Relaxed structures from a DFT study of amorphous TiSi

They can include metastable forms and reference structures, such as a clean host or a free molecule. Learned potentials proposed many of the starting structures, and made any amorphous part.

A host's cell (54 Si and 54 Ti atoms), relaxed in r2SCAN with forces of up to 0.16 eV/Å left:
108
Lattice="11.8635 -0.1033 0.1679 -0.1041 11.6021 0.0226 0.1663 0.0246 11.7166" pbc="T T T"
Si 1.322 7.742 0.108
Ti 10.524 7.366 0.224
Ti 3.101 9.667 0.291
Si 2.782 4.687 0.673
Ti 9.223 2.869 0.912
Ti 0.869 3.112 0.853
Si 10.948 4.864 0.879
Si 10.219 9.759 0.878
Ti 6.353 2.02 1.071
Si 4.443 0.138 1.24
Si 5.207 4.672 1.215
Si 8.578 5.437 1.233
Si 6.525 10.593 1.318
Ti 1.806 0.239 1.4
Ti 8.014 8.179 1.722
Ti 8.896 -0.033 1.933
Ti 3.777 2.538 1.989
Si 2.77 7.796 2.017
Ti 0.61 9.188 2.046
Si 11.028 1.666 2.11
Ti 0.825 6.217 2.151
Ti 5.151 8.485 2.443
Si 6.393 6.187 2.673
Si 1.912 4.019 2.938
Si 10.011 6.641 2.87
Si 3.015 10.002 2.864
Si 11.377 11.199 2.899
Ti 3.787 5.765 3.105
Si 7.957 1.953 3.188
Ti 11.215 3.997 3.363
Ti 5.947 0.315 3.544
Ti 9.747 9.447 3.534
Si 5.796 3.107 3.591
Ti 1.112 1.795 3.673
Ti 8.261 4.437 3.701
Si 7.075 9.61 3.673
Si 3.339 0.674 3.871
Si 0.053 8.069 4.164
Ti 10.292 1.303 4.476
Ti 7.919 7.263 4.551
Ti 2.56 8.005 4.569
Ti 1.186 10.543 4.629
Si 8.247 11.41 4.646
Si 1.337 5.582 4.694
Si 5.256 7.65 4.926
Ti 3.277 3.452 4.952
Ti 4.384 10.117 5.057
Ti 5.945 5.048 5.214
Ti 10.617 5.932 5.358
Si 9.849 3.555 5.489
Si 3.618 5.933 5.678
Si 9.966 8.44 5.678
Ti 7.716 2.025 5.843
Si 0.31 0.896 5.968
Ti 0.398 3.412 5.973
Si 5.794 0.367 6.218
Si 5.22 2.656 6.203
Si 8.232 5.242 6.211
Ti 7.142 9.618 6.336
Ti 2.916 0.693 6.458
Ti 10.109 10.732 6.674
Ti 0.347 8.233 6.75
Si 2.566 9.641 6.765
Si 6.678 7.04 6.937
Si 10.031 1.666 7.089
Ti 1.693 5.669 7.312
Ti 4.196 7.802 7.438
Si 2.515 3.066 7.452
Ti 9.204 7.256 7.575
Si 0.672 10.678 7.559
Ti 4.602 4.695 7.73
Si 10.16 4.881 7.735
Si 4.912 10.557 7.966
Si 6.653 3.086 8.166
Ti 7.361 0.336 8.43
Si 8.67 9.704 8.437
Ti 0.197 1.36 8.52
Si 0.316 3.935 8.532
Ti 4.523 1.632 8.57
Ti 7.556 5.39 8.833
Ti 6.567 8.632 9.034
Si 11.377 6.923 9.101
Si 9.757 0.111 9.24
Ti 9.182 2.679 9.282
Si 3.12 6.021 9.343
Ti 1.696 8.356 9.332
Ti 2.597 11.208 9.379
Si 5.38 6.48 9.467
Ti 10.971 9.544 9.557
Si 4.113 9.01 9.766
Ti 2.508 3.495 9.925
Si 8.89 7.622 10.049
Si 6.409 1.92 10.222
Ti 9.809 5.181 10.369
Ti 5.144 4.126 10.511
Ti 5.486 11.136 10.54
Ti 0.951 5.584 10.642
Si 11.402 3.043 10.736
Si 1.407 1.344 10.784
Si 3.994 1.617 11.128
Si 7.648 4 11.143
Ti 8.3 9.881 11.061
Si 8.265 0.846 11.178
Si 0.828 10.153 11.262
Ti 10.893 0.558 11.478
Ti 6.938 6.551 11.511
Ti 3.955 6.889 11.638
Si 5.877 8.828 11.624

A host's cell (54 Si and 54 Ti atoms), relaxed in r2SCAN with forces of up to 0.20 eV/Å left:
108
Lattice="11.635 0.0697 -0.0181 0.0694 11.7844 0.1987 -0.0184 0.195 11.8567" pbc="T T T"
Si 9.526 2.132 0.325
Ti 8.994 4.615 0.609
Si 6.283 4.865 0.567
Ti 2.333 8.937 0.676
Ti 2.052 6.001 0.902
Si 7.664 6.763 0.872
Ti 4.96 7.172 0.884
Si 11.575 7.938 0.882
Si 4.618 1.384 1.014
Ti 7.039 2.279 1.105
Ti 7.146 9.244 1.094
Ti 2.208 2.173 1.174
Si 9.725 9.761 1.26
Si 4.678 9.863 1.285
Si 1.302 11.485 1.346
Si 11.245 5.54 1.419
Si 8.009 11.538 1.612
Si 11.38 2.677 1.803
Ti 10.416 0.273 1.924
Ti 4.495 3.879 2.067
Ti 9.564 7.384 2.422
Ti 0.322 9.645 2.697
Si 8.524 3.227 3.047
Ti 7.213 5.304 2.974
Ti 3.039 10.805 3.024
Ti 5.902 11.548 2.996
Si 3.762 1.402 3.189
Si 2.703 5.257 3.206
Si 2.532 8.166 3.163
Si 4.731 6.474 3.328
Si 7.263 7.818 3.447
Si 8.191 0.856 3.511
Ti 1.083 0.992 3.606
Ti 0.419 6.722 3.595
Ti 0.775 3.882 3.748
Ti 8.668 10.03 3.683
Si 9.98 5.079 3.868
Ti 4.952 8.898 3.879
Ti 6.113 2.385 3.951
Ti 10.378 2.296 4.502
Si 10.649 8.682 4.494
Si 5.413 4.617 4.598
Si 11.074 11.079 4.6
Ti 3.207 3.14 4.809
Ti 2.62 6.477 5.322
Ti 9.01 6.98 5.411
Ti 1.681 9.528 5.351
Ti 7.986 4.323 5.513
Si 2.441 0.32 5.631
Ti 5.912 6.889 5.62
Si 7.236 9.035 5.592
Si 4.413 10.639 5.593
Si 9.278 0.31 5.683
Ti 6.883 11.517 5.655
Si 4.709 1.269 5.75
Si 0.942 2.441 5.907
Si 7.391 2.06 6.142
Si 0.131 7.398 6.191
Ti 11.229 4.898 6.262
Si 3.996 8.443 6.614
Ti 9.564 9.708 6.678
Ti 0.07 0.134 6.776
Ti 4.98 3.665 6.895
Si 2.235 4.294 6.959
Si 9.688 2.758 7.114
Si 4.03 6.006 7.323
Si 6.806 5.624 7.479
Ti 2.967 1.793 7.826
Si 9.172 5.173 7.809
Si 7.723 7.94 7.81
Ti 5.981 10.006 7.771
Si 5.85 1.281 7.887
Si 0.358 9.404 7.86
Ti 2.887 10.518 7.898
Ti 8.341 0.244 8.055
Ti 2.021 7.473 8.078
Ti 7.371 3.321 8.294
Ti 10.288 7.477 8.373
Ti 0.468 2.845 8.482
Si 0.366 5.357 8.864
Ti 5.283 7.419 8.902
Si 10.599 0.748 9.134
Si 1.253 0.269 9.183
Si 9.635 9.921 9.266
Si 5.476 4.827 9.378
Ti 2.911 4.941 9.393
Si 4.615 11.744 9.427
Ti 9.639 3.201 9.771
Ti 7.804 6.022 9.87
Si 7.291 1.543 10.076
Si 2.126 9.486 10.053
Si 7.302 10.216 10.113
Si 2.237 2.48 10.332
Ti 4.852 2.484 10.378
Si 10.239 5.876 10.485
Ti 0.631 7.385 10.46
Ti 4.719 9.534 10.642
Si 3.206 7.346 10.678
Si 7.268 3.776 10.762
Si 6.748 8.029 10.825
Ti 9.341 8.263 11.201
Ti 9.087 11.744 11.193
Ti 0.077 1.429 11.305
Ti 0.44 4.199 11.349
Ti 11.607 10.497 11.347
Ti 3.05 11.792 11.406
Si 3.303 4.297 11.705
Ti 6.051 11.8 11.766

A host's cell (54 Si and 54 Ti atoms), relaxed in r2SCAN with forces of up to 0.16 eV/Å left:
108
Lattice="11.6769 -0.1254 -0.1831 -0.125 11.7178 -0.0589 -0.1828 -0.0593 11.8085" pbc="T T T"
Si 6.865 1.529 -0.054
Si 1.434 6.275 -0.019
Si 4.962 11.231 0.21
Ti 3.685 1.662 0.335
Ti 0.509 0.388 0.385
Ti 5.702 8.81 0.467
Si 8.093 7.643 0.612
Si 10.643 2.465 0.782
Ti 2.585 10.214 0.889
Ti 10.772 6.937 0.975
Ti 6.086 3.771 1.121
Si 8.486 4.973 1.16
Si 11.461 9.515 1.222
Ti 3.86 6.153 1.403
Ti 7.305 11.185 1.379
Si 9.862 11.534 1.392
Si 3.229 3.691 1.905
Ti 8.379 2.224 2.026
Si 5.809 1.326 2.069
Ti 1.657 7.755 2.101
Si 1.064 5.249 2.174
Ti 6.421 6.883 2.387
Si 4.066 8.567 2.491
Ti 9.019 9.193 2.502
Si 2.256 0.386 2.633
Ti 1.051 2.587 2.609
Si 9.057 6.73 2.82
Ti 4.491 11.03 2.764
Ti 10.385 4.314 3.023
Si 5.12 4.677 3.186
Si 6.513 9.483 3.196
Si 11.357 8.413 3.327
Ti 11.471 11.039 3.342
Si 8.963 -0.005 3.534
Ti 7.698 4.85 3.592
Si 6.548 2.743 3.719
Si 10.655 1.737 3.798
Ti 4.046 2.092 3.815
Ti 2.836 4.817 4.229
Ti 2.29 9.866 4.215
Si 3.027 7.401 4.358
Ti 6.601 0.366 4.51
Ti 0.641 6.411 4.657
Si 5.245 6.427 4.754
Si 0.524 3.672 4.864
Ti 7.593 7.578 4.865
Si 9.788 6.333 5.037
Ti 1.61 1.109 5.202
Ti 8.66 2.604 5.183
Ti 4.986 9.013 5.332
Si 4.086 11.57 5.396
Ti 10.082 8.874 5.494
Si 7.781 10.136 5.522
Ti 5.605 4.025 5.624
Ti 9.957 0.02 5.864
Si 8.036 5.052 6.032
Si 0.443 10.614 6.016
Si 3.235 3.229 6.208
Si 11.249 2.108 6.306
Si 2 8.345 6.394
Ti 10.586 4.517 6.536
Ti 3.559 6.177 6.731
Si 7.633 0.91 6.847
Si 1.392 4.995 6.771
Si 11.391 6.959 6.819
Ti 6.183 6.414 7.168
Si 7.158 8.689 7.211
Ti 5.122 1.767 7.357
Ti 2.754 10.682 7.473
Ti 8.937 6.778 7.644
Si 2.399 1.535 7.66
Ti 5.727 10.821 7.776
Ti 7.537 3.6 7.949
Si 4.684 8.406 7.937
Si 5.046 4.368 8.055
Ti 9.59 1.897 8.173
Ti 0.069 9.237 8.212
Ti 0.189 0.441 8.261
Ti 8.561 10.584 8.409
Ti 0.54 3.393 8.754
Si 9.798 4.402 8.916
Si 2.204 7.847 8.94
Si 2.126 5.414 9.036
Si 7.218 1.236 9.17
Ti 3.212 3.174 9.354
Si 6.808 5.457 9.466
Si 9.781 8.317 9.494
Si 4.264 0.657 9.556
Ti -0.154 6.388 9.556
Ti 4.374 6.437 9.742
Ti 6.9 8.08 9.702
Si 10.675 10.575 9.894
Ti 4.002 9.72 10.012
Si 1.581 10.78 9.959
Ti 5.605 3.078 10.141
Si 1.615 1.489 10.279
Si 10.954 1.969 10.257
Si 6.742 10.515 10.482
Ti 8.936 6.171 10.627
Ti 8.285 3.267 10.82
Ti 9.033 0.561 11.025
Ti 0.469 8.68 11.07
Si 10.644 4.542 11.229
Si 3.768 4.267 11.485
Ti 9.005 9.575 11.515
Si 3.01 7.925 11.592
Ti 1.17 3.568 11.743
Si 6.081 6.095 11.656

A host's cell (54 Si and 54 Ti atoms), relaxed in r2SCAN with forces of up to 0.15 eV/Å left:
108
Lattice="11.7049 -0.2435 0.2942 -0.2384 11.8014 0.0396 0.2898 0.0409 11.7197" pbc="T T T"
Ti 4.788 1.002 0.223
Ti 4.221 3.981 0.442
Si 8.801 2.546 0.543
Ti 10.301 4.717 0.725
Si 5.292 6.326 0.847
Si 11.445 2.438 0.855
Si 3.18 10.688 0.948
Ti 10.012 0.332 1.069
Si 0.576 6.313 1.1
Ti 10.136 7.679 1.201
Ti 7.245 4.818 1.411
Si 2.929 5.98 1.376
Si 5.62 10.442 1.43
Ti 1.484 0.334 1.464
Ti 4.076 8.38 1.549
Ti 1.271 8.843 1.819
Si 5.848 2.554 2.029
Si 3.389 2.136 2.117
Si 10.816 10.046 2.066
Ti 7.462 0.518 2.17
Ti 1.377 3.755 2.219
Si 6.78 7.629 2.221
Ti 8.252 9.758 2.441
Ti 9.454 2.791 2.975
Ti 4.85 0.39 3.187
Ti 8.786 6.27 3.327
Si 11.562 1.293 3.397
Si 10.955 4.881 3.38
Ti 4.999 6.239 3.394
Si 2.849 10.288 3.416
Si 11.291 7.279 3.542
Ti 1.654 6.087 3.607
Si 0.506 10.942 3.672
Si 9.535 -0.08 3.76
Ti 5.501 9.264 3.774
Ti 4.47 3.445 3.998
Si 6.932 4.545 3.994
Si 3.28 8 4.023
Ti 2.277 1.24 4.29
Si 6.792 1.93 4.263
Si 7.772 8.308 4.452
Ti 10.171 9.268 4.552
Si 6.701 11.264 4.766
Si 2.171 3.939 4.995
Ti 1.161 8.813 5.027
Si 9.127 4.352 5.137
Ti 11.445 3.13 5.225
Si 4.732 1.451 5.675
Ti 8.983 1.699 5.72
Si 5.109 5.149 5.661
Ti 4.109 10.58 5.735
Si 4.937 7.62 5.779
Ti 11.268 0.036 5.902
Ti 7.461 6.231 5.93
Ti 10.812 6.362 5.859
Ti 2.809 6.264 6.014
Ti 6.667 3.317 6.332
Si 8.746 10.647 6.401
Si 1.518 2.027 6.536
Si 9.036 8.176 6.593
Ti 6.635 9.15 6.627
Si 1.551 10.849 6.564
Ti 6.911 0.45 7.22
Ti 3.622 3.603 7.245
Si 1.054 7.644 7.333
Ti 0.83 4.61 7.391
Si 10.962 2.119 7.469
Ti 9.798 4.378 7.555
Ti 3.522 0.616 7.776
Ti 5.22 6.12 7.918
Ti 3.478 8.513 8.111
Ti 10.759 9.42 8.136
Si 9.583 0.218 8.166
Si 8.361 2.406 8.201
Si 7.408 4.872 8.173
Si 5.125 10.405 8.15
Ti 0.532 0.291 8.42
Si 10.741 6.625 8.493
Si 2.644 6.052 8.6
Ti 8.274 7.151 8.73
Si 1.627 2.464 8.936
Si 1.459 9.836 8.913
Ti 6.032 2.96 9.115
Si 5.928 8.15 9.233
Ti 7.764 10.064 9.151
Si 5.591 0.449 9.515
Si 4.241 4.664 9.707
Si 3.827 2.251 9.806
Si 11.103 4.856 9.935
Ti 10.739 2.298 10.058
Ti 0.767 7.373 10.128
Ti 8.669 4.037 10.245
Ti 8.053 0.992 10.343
Si 9.982 11.25 10.333
Ti 6.509 5.589 10.438
Ti 2.658 11.676 10.408
Si 9.667 8.599 10.495
Ti 1.71 4.523 10.674
Ti 3.953 6.983 10.692
Ti 5.032 10.02 10.772
Si 0.589 0.792 10.882
Si 2.616 9.094 10.987
Ti 0.104 10.061 11.06
Si 8.912 6.322 11.306
Si 6.773 2.998 11.489
Ti 7.159 8.273 11.508
Si 2.545 2.317 11.771
Si 7.892 10.692 11.772
